Relaxed crystal structures

TiS (P63/mmc), no spin, relaxed in PBE:
{"group": "P6_3/mmc", "cell": {"a": 3.258, "c": 6.467}, "sites": [["Ti", "2a", 0, 0, 0], ["S", "2c", "1/3", "2/3", 0.25]]}

MgTi2S4 (Fd-3m), relaxed in PBE:
{"group": "Fd-3m", "origin": 2, "cell": {"a": 10.357}, "sites": [["Mg", "8a", 0.125, 0.125, 0.125], ["Ti", "16d", 0.5, 0.5, 0.5], ["S", "32e", 0.2594, 0.2594, 0.2594]]}

Ti2BS (P63/mmc), relaxed in PBE:
{"group": "P6_3/mmc", "cell": {"a": 3.287, "c": 11.383}, "sites": [["B", "2a", 0, 0, 0], ["Ti", "4f", "1/3", "2/3", 0.1053], ["S", "2d", "1/3", "2/3", 0.75]]}

Ti3B2S2 (P-6m2), relaxed in PBE:
{"group": "P-6m2", "cell": {"a": 3.156, "c": 9.724}, "sites": [["Ti", "1a", 0, 0, 0], ["Ti", "2g", 0, 0, 0.3415], ["S", "2h", "1/3", "2/3", 0.1677], ["B", "1d", "1/3", "2/3", 0.5], ["B", "1f", "2/3", "1/3", 0.5]]}

Ti5B4S3 (P-6m2), relaxed in PBE:
{"group": "P-6m2", "cell": {"a": 3.138, "c": 16.222}, "sites": [["Ti", "1a", 0, 0, 0], ["Ti", "2g", 0, 0, 0.2053], ["Ti", "2g", 0, 0, 0.396], ["S", "2h", "1/3", "2/3", 0.1009], ["S", "1d", "1/3", "2/3", 0.5], ["B", "2h", "1/3", "2/3", 0.3006], ["B", "2i", "2/3", "1/3", 0.3006]]}

NiTi2S4 (C2/m), relaxed in PBE:
{"group": "I2/m", "cell": {"a": 5.869, "b": 3.398, "c": 11.303, "beta": 90}, "sites": [["Ni", "2a", 0, 0, 0], ["Ti", "4i", 0.9941, 0, 0.2559], ["S", "4i", 0.3363, 0, 0.3771], ["S", "4i", 0.3277, 0, 0.8811]]}

LiTiS2 (Fd-3m), relaxed in PBE:
{"group": "Fd-3m", "origin": 2, "cell": {"a": 10.051}, "sites": [["Li", "16c", 0, 0, 0], ["Ti", "16d", 0.5, 0.5, 0.5], ["S", "32e", 0.253, 0.253, 0.253]]}
